Relaxed crystal structures

SrLaTi2O6 (I-42m), relaxed in r2SCAN:
{"group": "I-42m", "cell": {"a": 5.52, "c": 7.904}, "sites": [["Sr", "2a", 0, 0, 0], ["La", "2b", 0, 0, 0.5], ["Ti", "4d", 0, 0.5, 0.25], ["O", "4c", 0, 0.5, 0], ["O", "8i", 0.2109, 0.2109, 0.2545]]}

SrCo2AlO6 (C2/m), relaxed in r2SCAN:
{"group": "C2/m", "cell": {"a": 4.876, "b": 8.375, "c": 6.022, "beta": 104.65}, "sites": [["Sr", "2d", 0, 0.5, 0.5], ["Al", "2a", 0, 0, 0], ["Co", "4g", 0, 0.3322, 0], ["O", "4i", 0.7176, 0, 0.1671], ["O", "8j", 0.721, 0.3338, 0.169]]}

SrLaMo2O6 (Imm2), relaxed in r2SCAN:
{"group": "Imm2", "cell": {"a": 5.626, "b": 8.011, "c": 5.723}, "sites": [["Sr", "2a", 0, 0, 0.5], ["La", "2b", 0, 0.5, 0.4853], ["Mo", "4d", 0, 0.249, -0.0042], ["O", "2a", 0, 0, 0.0678], ["O", "2b", 0, 0.5, 0.9063], ["O", "8e", 0.2458, 0.2935, 0.2497]]}

NaSrTc2O6 (I-42m), relaxed in r2SCAN:
{"group": "I-42m", "cell": {"a": 5.492, "c": 7.798}, "sites": [["Sr", "2a", 0, 0, 0], ["Na", "2b", 0, 0, 0.5], ["Tc", "4d", 0, 0.5, 0.25], ["O", "4c", 0, 0.5, 0], ["O", "8i", 0.2196, 0.2196, 0.253]]}

SrTc2O6 (P-31m), relaxed in r2SCAN:
{"group": "P-31m", "cell": {"a": 5.244, "c": 5.255}, "sites": [["Sr", "1a", 0, 0, 0], ["Tc", "2d", "1/3", "2/3", 0.5], ["O", "6k", 0.3872, 0, 0.2948]]}

SrNi2AlO6 (C2/m), relaxed in r2SCAN:
{"group": "C2/m", "cell": {"a": 4.851, "b": 8.499, "c": 6.044, "beta": 104.04}, "sites": [["Sr", "2d", 0, 0.5, 0.5], ["Al", "2a", 0, 0, 0], ["Ni", "4g", 0, 0.332, 0], ["O", "4i", 0.7201, 0, 0.1688], ["O", "8j", 0.7239, 0.3362, 0.1688]]}

SrNi2AlO6 (P-1), relaxed in r2SCAN:
{"group": "P-1", "cell": {"a": 4.854, "b": 4.858, "c": 11.876, "alpha": 80.62, "beta": 85.85, "gamma": 60.95}, "sites": [["Sr", "1a", 0, 0, 0], ["Sr", "1g", 0, 0.5, 0.5], ["Ni", "2i", 0.3205, 0.0941, 0.7509], ["Ni", "2i", 0.3497, 0.5696, 0.249], ["Al", "2i", 0.0201, 0.2392, 0.2494], ["O", "2i", 0.0252, 0.8661, 0.331], ["O", "2i", 0.0386, 0.5865, 0.1611], ["O", "2i", 0.318, 0.459, 0.6683], ["O", "2i", 0.3207, 0.73, 0.832], ["O", "2i", 0.3295, 0.2264, 0.3386], ["O", "2i", 0.3426, 0.936, 0.1641]]}

SrTi2O4 (Cmcm), relaxed in r2SCAN:
{"group": "Cmcm", "cell": {"a": 3.223, "b": 9.697, "c": 10.221}, "sites": [["Sr", "4c", 0, 0.3797, 0.25], ["Ti", "8f", 0, 0.1235, 0.0609], ["O", "4c", 0, 0.0752, 0.25], ["O", "4b", 0, 0.5, 0], ["O", "8f", 0, 0.2366, 0.5999]]}
